Relaxed crystal structures

Li2PbZnS4 (I-4), relaxed in r2SCAN+rVV10:
{"group": "I-4", "cell": {"a": 5.62, "c": 10.947}, "sites": [["Li", "2a", 0, 0, 0], ["Li", "2c", 0, 0.5, 0.25], ["Zn", "2d", 0, 0.5, 0.75], ["Pb", "2b", 0, 0, 0.5], ["S", "8g", 0.2483, 0.237, 0.1326]]}

Li4Zn2GaVS8 (C2), relaxed in r2SCAN+rVV10:
{"group": "C2", "cell": {"a": 7.892, "b": 10.26, "c": 7.878, "beta": 90.1}, "sites": [["V", "2a", 0, 0, 0], ["Ga", "2b", 0, 0.4921, 0.5], ["Li", "2a", 0, 0.4949, 0], ["Li", "2b", 0, -0.0081, 0.5], ["Li", "4c", 0.2567, 0.2444, 0.2499], ["Zn", "4c", 0.7288, 0.2448, 0.2663], ["S", "4c", 0.9859, 0.1212, 0.2236], ["S", "4c", 0.2222, 0.8786, 0.0143], ["S", "4c", 0.9988, 0.6119, 0.7426], ["S", "4c", 0.2403, 0.3703, 0.4999]]}

Li8Zn4GaGe2VS16 (P-42m), relaxed in r2SCAN+rVV10:
{"group": "P-42m", "cell": {"a": 10.876, "c": 5.274}, "sites": [["V", "1a", 0, 0, 0], ["Ge", "2e", 0.5, 0, 0], ["Ga", "1d", 0.5, 0.5, 0], ["Li", "4n", 0.2479, 0.2479, 0.0043], ["Li", "4k", 0.25, 0, 0.5], ["Zn", "4j", 0.2483, 0.5, 0.5], ["S", "4n", 0.1143, 0.1143, 0.2325], ["S", "4n", 0.6234, 0.6234, 0.2503], ["S", "8o", 0.6191, 0.1207, 0.2393]]}

Li4Zn2GaSbS8 (C2), relaxed in r2SCAN+rVV10:
{"group": "C2", "cell": {"a": 7.9, "b": 10.512, "c": 7.884, "beta": 90}, "sites": [["Sb", "2a", 0, 0, 0], ["Ga", "2b", 0, 0.4961, 0.5], ["Li", "2a", 0, 0.5034, 0], ["Li", "2b", 0, 0.9914, 0.5], ["Li", "4c", 0.2634, 0.247, 0.259], ["Zn", "4c", 0.7316, 0.2476, 0.267], ["S", "4c", 0.9943, 0.1322, 0.2423], ["S", "4c", 0.2419, 0.8686, 0.0073], ["S", "4c", 0.9955, 0.6163, 0.7402], ["S", "4c", 0.2391, 0.3747, 0.5023]]}

Li4Zn2GaAsS8 (C2), relaxed in r2SCAN+rVV10:
{"group": "C2", "cell": {"a": 7.907, "b": 10.193, "c": 7.902, "beta": 90.04}, "sites": [["As", "2a", 0, 0, 0], ["Ga", "2b", 0, 0.4896, 0.5], ["Li", "2a", 0, 0.4959, 0], ["Li", "2b", 0, 0.9881, 0.5], ["Li", "4c", 0.2628, 0.2429, 0.2532], ["Zn", "4c", 0.727, 0.2443, 0.2596], ["S", "4c", 0.9918, 0.1263, 0.2248], ["S", "4c", 0.2249, 0.8749, 0.0066], ["S", "4c", 0.9983, 0.609, 0.7419], ["S", "4c", 0.2389, 0.3657, 0.5028]]}

Li4Zn2InSbS8 (C2), relaxed in r2SCAN+rVV10:
{"group": "C2", "cell": {"a": 7.959, "b": 10.71, "c": 7.965, "beta": 90.01}, "sites": [["Sb", "2a", 0, 0, 0], ["In", "2b", 0, 0.4935, 0.5], ["Li", "2a", 0, 0.497, 0], ["Li", "2b", 0, 0.9891, 0.5], ["Li", "4c", 0.2619, 0.2451, 0.2545], ["Zn", "4c", 0.7277, 0.2458, 0.2587], ["S", "4c", 0.9908, 0.1304, 0.2401], ["S", "4c", 0.2405, 0.8705, 0.0072], ["S", "4c", 0.9978, 0.6185, 0.7575], ["S", "4c", 0.2533, 0.3624, 0.5044]]}

Li8Zn4GaGe2VS16 (I-4), relaxed in r2SCAN+rVV10:
{"group": "I-4", "cell": {"a": 7.861, "c": 20.503}, "sites": [["V", "2a", 0, 0, 0], ["Ga", "2b", 0, 0, 0.5], ["Ge", "2c", 0, 0.5, 0.25], ["Ge", "2d", 0, 0.5, 0.75], ["Li", "4e", 0, 0, 0.2542], ["Li", "4f", 0, 0.5, 0.0025], ["Li", "8g", 0.2455, 0.7482, 0.1236], ["Zn", "8g", 0.2488, 0.2656, 0.1272], ["S", "8g", 0.2241, 0.0145, 0.0602], ["S", "8g", 0.2398, 0.0029, 0.5617], ["S", "8g", 0.2371, 0.5044, 0.3093], ["S", "8g", 0.2301, 0.5019, 0.8133]]}

Li4Zn2AlSbS8 (C2), relaxed in r2SCAN+rVV10:
{"group": "C2", "cell": {"a": 7.898, "b": 10.486, "c": 7.877, "beta": 89.99}, "sites": [["Sb", "2a", 0, 0, 0], ["Al", "2b", 0, 0.4964, 0.5], ["Li", "2a", 0, 0.505, 0], ["Li", "2b", 0, 0.9902, 0.5], ["Li", "4c", 0.2636, 0.2475, 0.2592], ["Zn", "4c", 0.7316, 0.2477, 0.2677], ["S", "4c", 0.9944, 0.1323, 0.2426], ["S", "4c", 0.2423, 0.8688, 0.0076], ["S", "4c", 0.9952, 0.6155, 0.7377], ["S", "4c", 0.2367, 0.3764, 0.5026]]}

Li8Zn4Al2VSbS16 (P2), relaxed in r2SCAN+rVV10:
{"group": "P2", "cell": {"a": 7.885, "b": 10.365, "c": 7.881, "beta": 90}, "sites": [["V", "1a", 0, 0.0001, 0], ["Sb", "1c", 0.5, 0.4997, 0], ["Al", "1b", 0, 0.494, 0.5], ["Al", "1d", 0.5, 0.9951, 0.5], ["Li", "1a", 0, 0.5033, 0], ["Li", "1c", 0.5, 0, 0], ["Li", "1b", 0, 0.9925, 0.5], ["Li", "1d", 0.5, 0.4892, 0.5], ["Li", "2e", 0.2563, 0.2402, 0.2583], ["Li", "2e", 0.767, 0.7532, 0.2528], ["Zn", "2e", 0.7315, 0.2454, 0.2661], ["Zn", "2e", 0.2309, 0.7468, 0.2678], ["S", "2e", 0.9861, 0.1188, 0.2246], ["S", "2e", 0.2222, 0.88, 0.0153], ["S", "2e", 0.4961, 0.634, 0.2421], ["S", "2e", 0.7425, 0.3667, 0.0065], ["S", "2e", 0.9966, 0.6141, 0.7383], ["S", "2e", 0.2367, 0.3724, 0.5018], ["S", "2e", 0.4962, 0.1126, 0.7391], ["S", "2e", 0.7381, 0.876, 0.5024]]}

Li4Zn2GaSbSe2S6 (C2), relaxed in r2SCAN:
{"group": "C2", "cell": {"a": 8.027, "b": 10.683, "c": 8.041, "beta": 89.45}, "sites": [["Sb", "2a", 0, 0, 0], ["Ga", "2b", 0, 0.4931, 0.5], ["Li", "2a", 0, 0.5207, 0], ["Li", "2b", 0, 0.9873, 0.5], ["Li", "4c", 0.264, 0.2403, 0.2711], ["Zn", "4c", 0.7357, 0.2437, 0.2744], ["S", "4c", 0.9943, 0.129, 0.2409], ["Se", "4c", 0.2527, 0.8651, 0.0044], ["S", "4c", 0.9914, 0.6165, 0.7323], ["S", "4c", 0.2367, 0.374, 0.5038]]}

Li4Zn2GaSbS8 (P1), relaxed in r2SCAN+rVV10:
{"group": "P1", "cell": {"a": 7.865, "b": 6.62, "c": 6.319, "alpha": 90.17, "beta": 90.09, "gamma": 89.88}, "sites": [["Sb", "1a", 0, 0.83, 0], ["Ga", "1a", 0.4998, 0.1784, 0.4995], ["Li", "1a", -0.0016, 0.1761, 0.4885], ["Li", "1a", 0.4993, 0.8568, 0.0018], ["Zn", "1a", 0.2643, 0.3177, 0.0183], ["Zn", "1a", 0.7309, 0.6682, 0.4786], ["Li", "1a", 0.7444, 0.329, 0.0111], ["Li", "1a", 0.261, 0.6663, 0.4862], ["S", "1a", -0.0072, 0.8209, 0.3735], ["S", "1a", 0.4987, 0.1888, 0.8601], ["S", "1a", 0.008, 0.1665, 0.8805], ["S", "1a", 0.5018, 0.8535, 0.3803], ["S", "1a", 0.2576, 0.325, 0.3769], ["S", "1a", 0.7552, 0.6727, 0.8644], ["S", "1a", 0.7398, 0.3366, 0.3855], ["S", "1a", 0.2431, 0.6565, 0.8781]]}

Li4Zn2InSbS8 (P2), relaxed in r2SCAN+rVV10:
{"group": "P2", "cell": {"a": 5.463, "b": 10.987, "c": 5.601, "beta": 89.76}, "sites": [["In", "1a", 0, 0, 0], ["Zn", "1d", 0.5, 0.0023, 0.5], ["Zn", "1b", 0, 0.2437, 0.5], ["Li", "1c", 0.5, 0.2528, 0], ["Sb", "1d", 0.5, 0.5026, 0.5], ["Li", "1a", 0, 0.5006, 0], ["Li", "1b", 0, 0.7592, 0.5], ["Li", "1c", 0.5, 0.7576, 0], ["S", "2e", 0.2565, 0.1345, 0.2578], ["S", "2e", 0.2473, 0.3742, 0.7405], ["S", "2e", 0.2558, 0.6223, 0.2536], ["S", "2e", 0.2617, 0.8776, 0.7418]]}

Li4Zn2InSbS8 (P222), relaxed in r2SCAN+rVV10:
{"group": "P222", "cell": {"a": 5.578, "b": 10.945, "c": 16.58}, "sites": [["Li", "1a", 0, 0, 0], ["Li", "1h", 0.5, 0.5, 0.5], ["Li", "2n", 0, 0.2503, 0.5], ["Li", "2q", 0, 0, 0.333], ["Li", "2t", 0.5, 0.5, 0.1667], ["Li", "4u", 0.4923, 0.2471, 0.3298], ["Zn", "2o", 0.5, 0.2514, 0], ["Zn", "4u", 0.0144, 0.2432, 0.1618], ["In", "1c", 0, 0.5, 0], ["In", "2r", 0.5, 0, 0.168], ["Sb", "1f", 0.5, 0, 0.5], ["Sb", "2s", 0, 0.5, 0.3306], ["S", "4u", 0.2366, 0.3714, 0.753], ["S", "4u", 0.2376, 0.1295, 0.2491], ["S", "4u", 0.2449, 0.3777, 0.4118], ["S", "4u", 0.2485, 0.1333, 0.9196], ["S", "4u", 0.2594, 0.3705, 0.0848], ["S", "4u", 0.2609, 0.1265, 0.5814]]}
